Relaxed structures from a DFT study of Co on Mo's site beside a vacancy of S in free-standing monolayer 2H-MoS2

They can include metastable forms and reference structures, such as a clean host or a free molecule. Learned potentials proposed many of the starting structures, and made any amorphous part.

A slab (CoMo35S71, charge -1), relaxed in r2SCAN+rVV10:
107
Lattice="19.0338 0 0 -9.5169 16.4837 0 0 0 19" pbc="T T F"
S 3.196 1.855 7.928
S 15.837 1.855 7.928
S -4.742 10.058 7.945
S -1.579 10.058 7.949
S 1.578 10.058 7.949
S 4.741 10.058 7.945
S 7.922 10.066 7.941
S 11.111 10.066 7.941
S -6.297 12.783 7.908
S -3.154 12.809 7.941
S 0 12.81 7.944
S 3.154 12.808 7.941
S 6.297 12.782 7.908
S 9.517 12.799 7.921
S -7.879 15.527 7.912
S 7.879 15.527 7.912
S -4.725 15.564 7.921
S -1.576 15.565 7.943
S 1.576 15.565 7.943
S 4.724 15.564 7.921
S 6.354 1.841 7.955
S 9.517 1.835 7.954
S 12.679 1.841 7.954
S -1.61 4.549 7.968
S 1.609 4.549 7.968
S 4.764 4.603 7.971
S 7.933 4.585 7.959
S 11.1 4.585 7.959
S 14.269 4.603 7.971
S -3.17 7.327 7.954
S 0 7.296 7.967
S 3.17 7.327 7.955
S 6.343 7.329 7.957
S 9.517 7.328 7.955
S 12.69 7.329 7.957
S 0 1.365 9.133
Co 9.517 15.776 9.359
Mo 3.252 0.045 9.471
Mo 15.781 0.045 9.471
Mo 1.695 2.775 9.535
Mo 4.776 2.764 9.514
Mo 7.936 2.751 9.511
Mo 11.097 2.751 9.511
Mo 14.257 2.764 9.513
Mo 17.338 2.775 9.534
Mo -3.179 5.522 9.53
Mo 0 5.458 9.52
Mo 3.178 5.522 9.531
Mo 6.353 5.505 9.518
Mo 9.517 5.5 9.514
Mo 12.68 5.505 9.518
Mo -4.752 8.242 9.512
Mo -1.587 8.235 9.513
Mo 1.586 8.234 9.513
Mo 4.752 8.242 9.512
Mo 7.929 8.247 9.507
Mo 11.105 8.247 9.507
Mo -6.326 10.979 9.494
Mo -3.162 10.98 9.502
Mo 0 10.981 9.504
Mo 3.161 10.98 9.502
Mo 6.325 10.979 9.494
Mo 9.517 10.984 9.484
Mo -7.86 13.696 9.454
Mo -4.746 13.726 9.485
Mo -1.579 13.732 9.499
Mo 1.578 13.732 9.499
Mo 4.745 13.726 9.485
Mo 7.86 13.696 9.454
Mo -3.159 16.475 9.498
Mo 0 16.48 9.504
Mo 3.158 16.475 9.498
S -7.971 15.594 10.916
S 7.97 15.594 10.916
S 7.93 10.086 11.049
S 11.103 10.086 11.049
S -6.325 12.813 11.049
S 3.166 12.817 11.05
S 6.325 12.813 11.049
S 9.517 12.832 11.006
S -4.751 15.56 11.048
S 4.75 15.56 11.048
S 3.204 1.821 11.08
S 6.357 1.828 11.061
S 9.517 1.828 11.064
S 12.676 1.828 11.06
S 15.83 1.821 11.08
S -1.594 4.57 11.092
S 1.593 4.569 11.092
S 4.772 4.595 11.072
S 7.936 4.582 11.07
S 11.097 4.582 11.07
S 14.262 4.595 11.072
S -3.173 7.342 11.081
S 0 7.306 11.062
S 3.172 7.342 11.081
S 6.348 7.339 11.069
S 9.517 7.337 11.064
S 12.685 7.338 11.068
S -4.75 10.075 11.061
S -1.581 10.069 11.064
S 1.581 10.069 11.064
S 4.75 10.075 11.061
S -3.167 12.817 11.05
S 0 12.815 11.058
S -1.583 15.561 11.059
S 1.582 15.561 11.059

A slab (CoMo35S71, charge -1), relaxed in r2SCAN+rVV10:
107
Lattice="19.0338 0 0 -9.5169 16.4837 0 0 0 19" pbc="T T F"
S 3.203 1.848 7.917
S 15.83 1.848 7.918
S -6.318 12.797 7.944
S 6.317 12.798 7.945
S 9.516 12.815 7.948
S -7.891 15.535 7.897
S 7.891 15.536 7.898
S -4.719 15.554 7.921
S 4.719 15.555 7.923
S 6.354 1.846 7.963
S 9.517 1.839 7.976
S 12.679 1.846 7.965
S 1.599 4.55 7.955
S -1.601 4.55 7.956
S 4.765 4.597 7.981
S 7.933 4.59 7.989
S 11.101 4.59 7.99
S 14.268 4.597 7.983
S -3.171 7.316 7.987
S -0.001 7.306 7.98
S 3.17 7.316 7.986
S 6.345 7.332 7.993
S 9.517 7.334 7.996
S 12.688 7.332 7.993
S -4.752 10.061 7.983
S -1.583 10.057 7.979
S 1.583 10.057 7.979
S 4.751 10.061 7.983
S 7.928 10.074 7.983
S 11.105 10.074 7.983
S -3.158 12.805 7.965
S 0 12.807 7.969
S 3.158 12.805 7.966
S -1.574 15.563 7.96
S 1.575 15.563 7.961
S -0.002 1.536 8.293
Co 9.518 15.98 9.321
Mo 3.233 0.041 9.448
Mo 15.8 0.042 9.45
Mo 1.602 2.736 9.461
Mo 7.931 2.75 9.533
Mo 11.102 2.75 9.534
Mo 17.43 2.737 9.463
Mo 4.762 2.758 9.516
Mo 14.271 2.759 9.518
Mo -3.164 5.485 9.542
Mo -0.001 5.456 9.523
Mo 3.163 5.485 9.541
Mo 6.345 5.502 9.545
Mo 9.517 5.5 9.548
Mo 12.688 5.502 9.546
Mo -4.752 8.237 9.546
Mo -1.584 8.227 9.537
Mo 1.583 8.227 9.537
Mo 4.751 8.237 9.545
Mo 7.929 8.252 9.548
Mo 11.104 8.252 9.548
Mo -6.337 10.993 9.531
Mo -3.166 10.982 9.532
Mo 0 10.979 9.532
Mo 3.165 10.982 9.532
Mo 6.337 10.993 9.531
Mo 9.516 11.003 9.525
Mo -7.89 13.747 9.475
Mo -4.75 13.734 9.504
Mo -1.582 13.732 9.521
Mo 1.581 13.732 9.521
Mo 4.749 13.734 9.505
Mo 7.889 13.747 9.477
Mo -3.165 16.48 9.505
Mo 0 16.482 9.523
Mo 3.165 16.48 9.507
S -7.99 15.676 10.908
S 7.991 15.677 10.908
S 3.132 1.833 11.044
S 15.902 1.833 11.047
S 9.517 12.876 11.041
S -4.767 15.578 11.046
S 4.766 15.578 11.048
S 6.338 1.824 11.073
S 9.516 1.826 11.085
S 12.695 1.824 11.075
S -1.556 4.511 11.077
S 1.555 4.51 11.076
S 4.753 4.573 11.089
S 7.929 4.576 11.098
S 11.104 4.576 11.099
S 14.28 4.574 11.09
S -3.163 7.311 11.1
S 0 7.291 11.082
S 3.162 7.31 11.099
S 6.342 7.332 11.103
S 9.516 7.336 11.103
S 12.691 7.333 11.103
S -4.754 10.078 11.092
S -1.583 10.064 11.09
S 1.582 10.063 11.09
S 4.753 10.078 11.092
S 7.932 10.097 11.091
S 11.101 10.098 11.09
S -6.344 12.847 11.067
S -3.173 12.825 11.074
S 0 12.818 11.081
S 3.172 12.825 11.075
S 6.344 12.847 11.068
S -1.59 15.567 11.073
S 1.589 15.567 11.074

A slab (CoMo35S71, charge -1, net moment 2 μB), relaxed in r2SCAN+rVV10:
107
Lattice="19.0338 0 0 -9.5169 16.4837 0 0 0 19" pbc="T T F"
S 3.215 1.828 7.913
S 6.365 1.831 7.95
S 15.847 1.804 7.923
S -1.599 4.606 7.918
S 1.606 4.586 7.925
S 3.174 7.346 7.939
S -3.177 7.353 7.94
S -4.755 10.079 7.947
S -1.584 10.076 7.947
S 1.578 10.073 7.947
S 4.745 10.066 7.947
S -6.33 12.812 7.935
S -3.167 12.82 7.95
S -0.003 12.819 7.948
S 3.156 12.81 7.949
S 6.308 12.784 7.935
S 4.736 15.547 7.946
S -4.745 15.563 7.94
S -1.58 15.565 7.947
S 1.581 15.563 7.949
S 9.522 1.829 7.951
S 12.683 1.83 7.95
S 4.767 4.598 7.956
S 7.938 4.58 7.952
S 11.104 4.578 7.952
S 14.274 4.59 7.957
S 0.002 7.317 7.958
S 6.347 7.329 7.951
S 9.519 7.326 7.953
S 12.689 7.33 7.951
S 7.926 10.066 7.952
S 11.106 10.071 7.952
S 9.514 12.804 7.956
S 7.907 15.528 7.978
S -7.967 15.587 8.008
Mo 3.236 0.043 9.5
S 0.003 1.439 9.5
Mo 7.943 2.747 9.506
Mo 11.103 2.744 9.507
Mo 14.264 2.745 9.505
Mo 1.756 2.816 9.499
Mo 4.785 2.755 9.503
Mo 17.296 2.855 9.501
Mo -3.18 5.542 9.503
Mo 0.004 5.471 9.501
Mo 3.178 5.538 9.503
Mo 6.355 5.502 9.506
Mo 9.52 5.494 9.508
Mo 12.687 5.499 9.506
Mo -1.59 8.249 9.504
Mo 1.59 8.247 9.504
Mo 4.754 8.244 9.506
Mo 7.93 8.241 9.507
Mo 11.106 8.242 9.507
Mo -4.758 8.253 9.505
Mo -6.336 10.989 9.505
Mo -3.168 10.99 9.505
Mo -0.003 10.989 9.505
Mo 3.161 10.982 9.506
Mo 6.326 10.971 9.506
Mo 9.515 10.977 9.505
Mo -7.889 13.709 9.502
Mo -4.757 13.732 9.503
Mo -1.583 13.737 9.505
Mo 1.578 13.732 9.506
Mo 4.742 13.714 9.505
Mo 7.867 13.679 9.503
Co 9.459 15.835 9.5
Mo -3.16 16.476 9.504
Mo 0.001 16.48 9.506
Mo 3.163 16.477 9.506
Mo 6.29 16.474 9.503
S 0.002 7.314 11.048
S 7.909 15.53 11.025
S -7.967 15.589 10.991
S 3.211 1.827 11.087
S 6.361 1.831 11.059
S 9.521 1.828 11.063
S 12.686 1.83 11.062
S 15.851 1.804 11.082
S -1.597 4.605 11.085
S 1.604 4.583 11.076
S 4.764 4.597 11.051
S 7.936 4.579 11.062
S 11.105 4.578 11.062
S 14.277 4.59 11.052
S 3.172 7.344 11.069
S 6.346 7.329 11.062
S 9.519 7.326 11.062
S 12.69 7.33 11.061
S -3.176 7.352 11.068
S -4.755 10.079 11.062
S -1.585 10.075 11.062
S 1.577 10.071 11.063
S 4.745 10.065 11.065
S 7.926 10.068 11.061
S 11.106 10.073 11.06
S -6.33 12.814 11.071
S -3.169 12.821 11.059
S -0.004 12.819 11.063
S 3.157 12.81 11.063
S 6.31 12.786 11.075
S 9.516 12.807 11.05
S 4.739 15.548 11.063
S -4.749 15.564 11.064
S -1.582 15.565 11.064
S 1.582 15.563 11.064

A slab (CoMo35S71, charge -1, net moment 2 μB), relaxed in r2SCAN+rVV10:
107
Lattice="19.0338 0 0 -9.5169 16.4837 0 0 0 19" pbc="T T F"
S 15.856 1.847 7.929
S 3.188 1.855 7.934
S -1.586 4.598 7.931
S -6.327 12.806 7.95
S 6.311 12.784 7.946
S 9.518 12.799 7.945
S 7.891 15.512 7.889
S -7.939 15.552 7.919
S -4.735 15.562 7.935
S 4.734 15.556 7.947
S 6.351 1.844 7.979
S 9.519 1.837 7.992
S 12.686 1.838 7.979
S 1.595 4.553 7.962
S 4.761 4.591 7.995
S 7.932 4.583 8.002
S 11.104 4.581 8
S 14.276 4.588 7.989
S -3.173 7.334 7.984
S 0.004 7.326 7.985
S 3.169 7.315 7.994
S 6.343 7.323 8.001
S 9.518 7.324 8.003
S 12.69 7.326 7.997
S -4.756 10.071 7.987
S -1.585 10.072 7.984
S 1.582 10.067 7.987
S 4.748 10.055 7.99
S 7.926 10.061 7.986
S 11.108 10.066 7.986
S -3.165 12.816 7.975
S -0.002 12.816 7.981
S 3.156 12.807 7.975
S -1.578 15.569 7.975
S 1.579 15.567 7.978
S -0.012 1.591 8.241
Co 9.459 16.083 9.304
Mo 3.209 0.043 9.461
Mo 9.517 -0.001 9.538
Mo 15.844 0.01 9.471
Mo 1.591 2.748 9.48
Mo 7.93 2.747 9.548
Mo 11.109 2.744 9.548
Mo 14.286 2.746 9.523
Mo -1.601 2.81 9.472
Mo 4.756 2.753 9.53
Mo -3.16 5.5 9.534
Mo 0.001 5.474 9.523
Mo 3.158 5.485 9.55
Mo -4.754 8.245 9.547
Mo -1.586 8.242 9.539
Mo 1.586 8.238 9.544
Mo -6.342 10.998 9.535
Mo -3.171 10.991 9.538
Mo -0.002 10.988 9.54
Mo 3.165 10.984 9.541
Mo 6.335 10.983 9.535
Mo 9.516 10.992 9.527
Mo -7.912 13.74 9.478
Mo -4.762 13.741 9.514
Mo -1.586 13.738 9.533
Mo 1.582 13.735 9.534
Mo 4.752 13.727 9.514
Mo 7.898 13.716 9.473
Mo -3.173 16.481 9.52
Mo 3.173 16.481 9.524
Mo 6.344 5.496 9.557
Mo 9.519 5.494 9.558
Mo 12.695 5.495 9.551
Mo 4.751 8.233 9.553
Mo 7.929 8.242 9.554
Mo 11.106 8.244 9.552
S 8.007 15.638 10.927
S -8.046 15.702 10.898
S 9.514 12.858 11.043
S 3.116 1.835 11.06
S 6.333 1.822 11.088
S 9.519 1.826 11.1
S 12.71 1.823 11.089
S 15.938 1.812 11.05
S 1.544 4.523 11.088
S -1.554 4.552 11.09
S 4.748 4.571 11.1
S 7.93 4.574 11.11
S 11.112 4.574 11.108
S 14.294 4.569 11.09
S -3.164 7.323 11.098
S -0.001 7.308 11.085
S 3.159 7.313 11.107
S 6.342 7.327 11.111
S 9.519 7.33 11.11
S 12.696 7.328 11.106
S -4.759 10.085 11.096
S -1.587 10.073 11.096
S 1.581 10.071 11.099
S 4.753 10.074 11.099
S 7.932 10.088 11.094
S 11.102 10.091 11.093
S -3.182 12.831 11.082
S -0.003 12.823 11.091
S 3.173 12.824 11.085
S 6.346 12.835 11.072
S -6.359 12.855 11.073
S -4.785 15.581 11.058
S -1.595 15.569 11.087
S 1.593 15.567 11.088
S 4.782 15.568 11.056

A slab (CoMo35S71, charge -1, net moment 4 μB), relaxed in r2SCAN+rVV10:
107
Lattice="19.0338 0 0 -9.5169 16.4837 0 0 0 19" pbc="T T F"
S 3.147 1.808 7.939
S 6.338 1.83 7.941
S 9.516 1.829 7.94
S 12.694 1.83 7.941
S 15.885 1.807 7.939
S -1.599 4.646 7.905
S 1.598 4.646 7.906
S 7.928 4.572 7.941
S 11.104 4.572 7.941
S 6.342 7.323 7.941
S 9.516 7.316 7.941
S 12.69 7.322 7.941
S -3.179 7.363 7.933
S 3.178 7.363 7.933
S -4.753 10.075 7.937
S -1.584 10.087 7.937
S 1.582 10.087 7.937
S 4.751 10.075 7.937
S 7.925 10.057 7.942
S 11.107 10.057 7.942
S -6.327 12.792 7.933
S -3.164 12.818 7.939
S -0.001 12.828 7.938
S 3.162 12.818 7.939
S 6.325 12.792 7.933
S 9.516 12.781 7.943
S -4.744 15.546 7.934
S 4.742 15.546 7.934
S -1.586 15.569 7.941
S 1.584 15.569 7.941
S 4.753 4.585 7.951
S 14.279 4.585 7.951
S -0.001 7.349 7.95
S -7.939 15.539 7.986
S 7.936 15.539 7.987
Mo 9.516 -0.001 9.496
S -0.001 1.49 9.503
Mo 4.76 2.741 9.499
Mo 7.929 2.74 9.496
Mo 11.103 2.74 9.496
Mo 14.273 2.741 9.499
Mo 1.711 2.92 9.502
Mo 17.32 2.92 9.502
Mo -0.001 5.515 9.5
Mo 6.345 5.493 9.497
Mo 9.516 5.485 9.496
Mo 12.688 5.493 9.497
Mo -3.182 5.555 9.499
Mo 3.18 5.555 9.499
Mo 7.928 8.23 9.496
Mo 11.104 8.23 9.496
Mo -4.76 8.253 9.497
Mo -1.593 8.267 9.497
Mo 1.592 8.267 9.498
Mo 4.758 8.253 9.497
Mo -6.334 10.973 9.497
Mo -3.167 10.992 9.497
Mo -0.001 11.001 9.497
Mo 3.166 10.992 9.497
Mo 6.332 10.973 9.497
Mo 9.516 10.961 9.498
Mo -4.747 13.72 9.498
Mo -1.583 13.738 9.497
Mo 1.582 13.738 9.497
Mo 4.746 13.72 9.498
Mo 7.898 13.672 9.5
Mo 11.134 13.672 9.499
Co 9.515 15.85 9.503
Mo -6.303 16.438 9.501
Mo 6.301 16.437 9.501
Mo -3.171 16.48 9.498
Mo 3.169 16.479 9.498
S 4.755 4.586 11.045
S 14.278 4.586 11.045
S -0.001 7.352 11.046
S -7.938 15.537 11.017
S 7.936 15.537 11.017
S 3.149 1.808 11.063
S 6.34 1.83 11.054
S 9.516 1.828 11.053
S 12.691 1.83 11.054
S 15.882 1.807 11.063
S -1.6 4.649 11.095
S 1.599 4.649 11.094
S 7.929 4.572 11.051
S 11.103 4.572 11.051
S 6.343 7.323 11.052
S 9.516 7.315 11.05
S 12.689 7.323 11.052
S -3.18 7.365 11.063
S 3.178 7.365 11.063
S -4.752 10.074 11.057
S -1.583 10.088 11.056
S 1.581 10.088 11.056
S 4.751 10.074 11.057
S 7.925 10.056 11.052
S 11.107 10.056 11.052
S -6.325 12.791 11.063
S -3.163 12.817 11.055
S -0.001 12.827 11.055
S 3.161 12.817 11.055
S 6.323 12.79 11.064
S 9.516 12.779 11.055
S -4.742 15.545 11.064
S 4.739 15.544 11.064
S -1.585 15.569 11.053
S 1.583 15.569 11.053

A slab (CoMo35S71, charge -1), relaxed in HSE06:
107
Lattice="18.902 0 0 -9.451 16.3696 0 0 0 19" pbc="T T F"
S 3.19 1.847 7.938
S 15.713 1.846 7.94
S -6.251 12.69 7.927
S 6.251 12.691 7.928
S 9.451 12.711 7.94
S -7.808 15.411 7.909
S 7.807 15.411 7.909
S -4.683 15.454 7.935
S 4.683 15.454 7.936
S 6.317 1.831 7.972
S 9.451 1.824 7.975
S 12.585 1.831 7.972
S -1.607 4.522 7.981
S 1.606 4.521 7.98
S 4.736 4.576 7.989
S 7.88 4.557 7.982
S 11.022 4.557 7.983
S 14.166 4.576 7.99
S 0 7.243 7.988
S -3.15 7.277 7.979
S 3.15 7.277 7.978
S 6.301 7.281 7.982
S 9.451 7.28 7.981
S 12.601 7.281 7.982
S -4.709 9.988 7.969
S -1.568 9.987 7.973
S 1.568 9.987 7.973
S 4.709 9.988 7.969
S 7.867 9.997 7.966
S 11.034 9.997 7.966
S -3.13 12.717 7.961
S 0 12.719 7.967
S 3.13 12.717 7.962
S -1.562 15.455 7.962
S 1.562 15.455 7.963
S 0.001 1.381 8.968
Co 9.451 15.674 9.341
Mo 3.23 0.05 9.466
Mo 15.672 0.05 9.467
Mo 4.748 2.747 9.52
Mo 7.883 2.733 9.524
Mo 11.019 2.733 9.525
Mo 14.154 2.747 9.521
Mo 1.68 2.751 9.526
Mo 17.223 2.751 9.527
Mo 0 5.414 9.528
Mo -3.158 5.481 9.543
Mo 3.158 5.481 9.541
Mo 6.311 5.469 9.532
Mo 9.451 5.464 9.531
Mo 12.591 5.469 9.534
Mo -4.72 8.186 9.529
Mo -1.576 8.175 9.528
Mo 1.575 8.175 9.527
Mo 4.719 8.185 9.528
Mo 7.874 8.192 9.524
Mo 11.027 8.192 9.524
Mo -6.281 10.905 9.509
Mo -3.139 10.903 9.517
Mo 0 10.903 9.52
Mo 3.139 10.903 9.517
Mo 6.281 10.905 9.509
Mo 9.451 10.911 9.498
Mo -7.805 13.603 9.46
Mo -4.712 13.63 9.494
Mo -1.567 13.636 9.512
Mo 1.567 13.636 9.513
Mo 4.711 13.63 9.495
Mo 7.805 13.603 9.461
Mo -3.133 16.362 9.507
Mo 0 16.366 9.517
Mo 3.133 16.362 9.507
S -7.917 15.501 10.904
S 7.916 15.502 10.905
S 9.451 12.755 11.006
S -4.72 15.458 11.041
S 4.72 15.458 11.042
S 3.182 1.809 11.07
S 6.314 1.814 11.062
S 9.451 1.815 11.07
S 12.588 1.814 11.063
S 15.721 1.81 11.071
S -1.582 4.53 11.091
S 1.583 4.531 11.09
S 4.739 4.562 11.075
S 7.881 4.55 11.078
S 11.02 4.55 11.078
S 14.163 4.562 11.076
S 0 7.247 11.065
S -3.15 7.288 11.088
S 3.15 7.288 11.087
S 6.304 7.288 11.077
S 9.451 7.288 11.073
S 12.597 7.289 11.078
S -4.717 10.007 11.069
S -1.57 9.997 11.071
S 1.57 9.997 11.071
S 4.717 10.006 11.069
S 7.876 10.021 11.057
S 11.026 10.021 11.057
S -6.282 12.73 11.052
S -3.146 12.73 11.055
S 0 12.726 11.064
S 3.146 12.73 11.055
S 6.282 12.73 11.052
S -1.572 15.454 11.063
S 1.572 15.454 11.063

A slab (CoMo35S71, charge -1, net moment 2 μB), relaxed in HSE06:
107
Lattice="18.902 0 0 -9.451 16.3696 0 0 0 19" pbc="T T F"
S 3.209 1.823 7.919
S 15.731 1.784 7.932
S -1.589 4.586 7.922
S 1.603 4.554 7.934
S -3.155 7.307 7.948
S 3.153 7.296 7.946
S -6.285 12.726 7.943
S 6.261 12.69 7.942
S -4.71 15.46 7.949
S 6.328 1.82 7.957
S 9.459 1.817 7.958
S 12.595 1.817 7.957
S 11.029 4.547 7.96
S 4.741 4.571 7.964
S 7.887 4.55 7.959
S 14.176 4.559 7.966
S 0.004 7.265 7.967
S 6.306 7.28 7.958
S 9.456 7.276 7.961
S 12.603 7.28 7.959
S -4.721 10.012 7.955
S -1.573 10.006 7.955
S 1.566 10.002 7.954
S 4.711 9.994 7.954
S 7.872 9.997 7.959
S 11.031 10.003 7.959
S -3.146 12.733 7.958
S -0.004 12.73 7.956
S 3.131 12.719 7.955
S 9.45 12.716 7.964
S 4.694 15.434 7.954
S 7.83 15.408 7.978
S -7.913 15.485 8.015
S -1.568 15.457 7.954
S 1.568 15.454 7.956
Mo 3.217 0.054 9.499
S 0.01 1.432 9.492
Mo 4.761 2.739 9.502
Mo 7.893 2.73 9.506
Mo 11.027 2.726 9.507
Mo 14.164 2.724 9.505
Mo 1.752 2.788 9.497
Mo 17.171 2.849 9.501
Mo 0.008 5.432 9.501
Mo -3.159 5.507 9.503
Mo 3.161 5.501 9.502
Mo 6.316 5.467 9.505
Mo 9.458 5.458 9.507
Mo 12.6 5.462 9.506
Mo -4.725 8.199 9.505
Mo -1.578 8.193 9.504
Mo 1.581 8.19 9.503
Mo 4.722 8.187 9.505
Mo 7.878 8.185 9.506
Mo 11.031 8.187 9.506
Mo -6.291 10.916 9.504
Mo -3.146 10.915 9.505
Mo -0.003 10.913 9.505
Mo 3.138 10.905 9.505
Mo 6.28 10.892 9.505
Mo 9.45 10.901 9.504
Mo -7.835 13.614 9.501
Mo -4.724 13.64 9.503
Mo -1.572 13.642 9.505
Mo 1.566 13.636 9.506
Mo 4.704 13.615 9.504
Mo 7.811 13.575 9.502
Co 9.384 15.718 9.497
Mo 6.24 16.348 9.502
Mo -3.134 16.364 9.504
Mo 0.001 16.366 9.506
Mo 3.137 16.362 9.506
S 4.738 4.569 11.042
S 14.179 4.559 11.043
S 0.004 7.263 11.038
S 9.451 12.719 11.041
S 7.834 15.412 11.022
S -7.915 15.489 10.981
S 3.203 1.822 11.079
S 6.324 1.82 11.051
S 9.458 1.817 11.055
S 12.597 1.817 11.054
S 15.736 1.784 11.073
S 7.886 4.55 11.054
S 11.03 4.548 11.054
S -1.588 4.585 11.081
S 1.603 4.55 11.065
S -3.154 7.305 11.06
S 3.152 7.294 11.061
S 6.305 7.28 11.053
S 9.456 7.277 11.053
S 12.604 7.281 11.053
S -4.722 10.012 11.054
S -1.574 10.005 11.054
S 1.566 10.001 11.055
S 4.711 9.994 11.056
S 7.872 9.998 11.052
S 11.031 10.005 11.051
S -6.287 12.728 11.062
S -3.148 12.734 11.05
S -0.005 12.729 11.055
S 3.132 12.719 11.055
S 6.263 12.691 11.066
S 4.698 15.435 11.054
S -4.715 15.462 11.055
S -1.57 15.457 11.056
S 1.569 15.454 11.056

A slab (CoMo35S71, charge -1, net moment 2 μB), relaxed in HSE06:
107
Lattice="18.902 0 0 -9.451 16.3696 0 0 0 19" pbc="T T F"
S 3.189 1.843 7.937
S 15.726 1.826 7.933
S -1.571 4.588 7.935
S -7.86 15.448 7.915
S 7.809 15.404 7.892
S -4.684 15.451 7.935
S 6.317 1.833 7.982
S 9.453 1.824 7.995
S 12.587 1.823 7.982
S 1.594 4.521 7.983
S 4.735 4.568 8.004
S 7.88 4.558 8.006
S 11.026 4.554 8.003
S 14.174 4.561 7.993
S -3.151 7.292 7.992
S 0.009 7.269 8.005
S 3.149 7.267 8.009
S 6.301 7.28 8.011
S 9.452 7.281 8.009
S 12.601 7.282 8.002
S -4.723 10.006 7.995
S -1.572 10 7.996
S 1.571 9.992 8.002
S 4.714 9.986 8.003
S 7.872 9.998 7.996
S 11.03 10.004 7.994
S -6.283 12.721 7.959
S -3.14 12.724 7.983
S -0.002 12.722 7.991
S 3.13 12.712 7.986
S 6.263 12.693 7.958
S 9.452 12.719 7.955
S 4.683 15.439 7.955
S -1.561 15.457 7.979
S 1.564 15.454 7.984
S -0.009 1.575 8.288
Co 9.399 15.92 9.3
Mo 3.211 0.044 9.453
Mo 1.615 2.715 9.481
Mo 4.738 2.738 9.528
Mo 7.881 2.732 9.543
Mo 11.028 2.729 9.542
Mo 14.172 2.725 9.519
Mo 17.265 2.806 9.472
Mo 0.003 5.432 9.536
Mo -3.143 5.472 9.53
Mo 12.604 5.462 9.546
Mo -4.724 8.193 9.546
Mo -1.575 8.184 9.544
Mo -6.297 10.926 9.535
Mo -3.147 10.914 9.54
Mo -0.002 10.909 9.546
Mo 3.142 10.905 9.547
Mo 6.291 10.907 9.539
Mo 9.451 10.923 9.528
Mo -4.724 13.647 9.512
Mo -1.573 13.641 9.533
Mo 1.569 13.637 9.536
Mo 4.711 13.628 9.517
Mo 7.839 13.627 9.475
Mo -7.855 13.656 9.477
Mo -3.14 16.367 9.516
Mo 0 16.368 9.536
Mo 3.14 16.366 9.523
Mo 6.26 16.368 9.473
Mo 3.144 5.451 9.557
Mo 6.306 5.464 9.557
Mo 9.455 5.461 9.554
Mo 1.577 8.179 9.554
Mo 4.721 8.178 9.559
Mo 7.877 8.191 9.555
Mo 11.029 8.194 9.55
S 7.928 15.53 10.921
S -7.971 15.604 10.887
S 15.797 1.793 11.044
S 9.451 12.779 11.036
S -4.737 15.474 11.048
S 3.129 1.821 11.055
S 6.302 1.811 11.076
S 9.454 1.815 11.088
S 12.612 1.813 11.078
S -1.561 4.53 11.088
S 1.55 4.486 11.082
S 4.727 4.542 11.093
S 7.881 4.545 11.099
S 11.034 4.546 11.095
S 14.189 4.541 11.075
S -3.148 7.276 11.091
S -0.001 7.255 11.085
S 3.144 7.264 11.108
S 6.304 7.28 11.106
S 9.456 7.284 11.1
S 12.606 7.281 11.096
S -4.727 10.018 11.089
S -1.577 10.003 11.092
S 1.57 10 11.098
S 4.721 10.005 11.097
S 7.88 10.023 11.088
S 11.025 10.027 11.085
S -3.158 12.743 11.074
S -0.005 12.733 11.087
S 3.147 12.733 11.082
S 6.299 12.746 11.066
S -6.313 12.772 11.063
S -1.58 15.461 11.078
S 1.576 15.458 11.081
S 4.729 15.454 11.052

A slab (CoMo35S71, charge -1, net moment 4 μB), relaxed in HSE06:
107
Lattice="18.902 0 0 -9.451 16.3696 0 0 0 19" pbc="T T F"
S -1.593 4.631 7.91
S 1.594 4.634 7.909
S -3.159 7.319 7.944
S 3.159 7.32 7.944
S -6.279 12.697 7.946
S 6.279 12.697 7.946
S -4.698 15.431 7.943
S 4.699 15.432 7.944
S 3.132 1.789 7.951
S 6.299 1.817 7.953
S 9.451 1.815 7.954
S 12.603 1.817 7.953
S 15.768 1.788 7.95
S 7.876 4.54 7.956
S 11.026 4.54 7.956
S 4.723 4.555 7.964
S 14.179 4.555 7.964
S 0 7.306 7.962
S 6.301 7.271 7.955
S 9.451 7.263 7.957
S 12.601 7.271 7.955
S -4.718 10.004 7.95
S -1.571 10.019 7.95
S 1.571 10.02 7.95
S 4.718 10.004 7.95
S 7.871 9.984 7.956
S 11.031 9.984 7.956
S -3.138 12.726 7.952
S 0 12.738 7.952
S 3.139 12.726 7.952
S 9.45 12.686 7.953
S -7.866 15.423 7.991
S 7.862 15.421 7.987
S -1.57 15.459 7.954
S 1.571 15.459 7.954
Mo 9.451 -0.001 9.503
S 0.002 1.498 9.499
Mo 4.73 2.722 9.501
Mo 7.876 2.721 9.503
Mo 11.026 2.721 9.503
Mo 14.172 2.721 9.501
Mo 1.703 2.921 9.499
Mo 17.196 2.916 9.499
Mo 9.451 5.446 9.503
Mo -3.162 5.523 9.501
Mo 0 5.485 9.5
Mo 3.162 5.525 9.501
Mo 6.303 5.455 9.503
Mo 12.599 5.454 9.503
Mo -4.727 8.197 9.503
Mo -1.582 8.213 9.502
Mo 1.582 8.213 9.502
Mo 4.728 8.198 9.503
Mo 7.874 8.171 9.503
Mo 11.028 8.171 9.503
Mo -6.287 10.893 9.503
Mo -3.144 10.915 9.503
Mo 0 10.925 9.503
Mo 3.144 10.915 9.503
Mo 6.287 10.893 9.503
Mo 9.451 10.881 9.503
Mo -4.71 13.621 9.502
Mo -1.57 13.641 9.503
Mo 1.571 13.641 9.503
Mo 4.71 13.621 9.502
Mo 7.847 13.566 9.501
Mo 11.054 13.566 9.501
Co 9.447 15.73 9.498
Mo -6.249 16.309 9.5
Mo 6.251 16.311 9.5
Mo -3.144 16.364 9.502
Mo 3.144 16.364 9.502
S 3.13 1.79 11.048
S 15.77 1.789 11.049
S 7.875 4.54 11.05
S 11.027 4.54 11.05
S 4.722 4.554 11.039
S 14.18 4.554 11.039
S 0 7.304 11.041
S 7.87 9.984 11.05
S 11.031 9.984 11.05
S -7.867 15.425 11.008
S 7.862 15.424 11.012
S 6.297 1.817 11.05
S 9.451 1.815 11.051
S 12.604 1.817 11.05
S -1.592 4.629 11.09
S 1.593 4.632 11.091
S -3.158 7.317 11.06
S 3.159 7.318 11.06
S 6.3 7.271 11.051
S 9.451 7.263 11.05
S 12.602 7.271 11.051
S -4.718 10.004 11.055
S -1.571 10.019 11.055
S 1.571 10.019 11.055
S 4.718 10.004 11.055
S -6.28 12.698 11.058
S -3.139 12.726 11.053
S 0 12.738 11.053
S 3.139 12.727 11.053
S 6.28 12.698 11.058
S 9.45 12.688 11.051
S -4.699 15.432 11.06
S 4.701 15.433 11.059
S -1.571 15.46 11.051
S 1.572 15.46 11.051
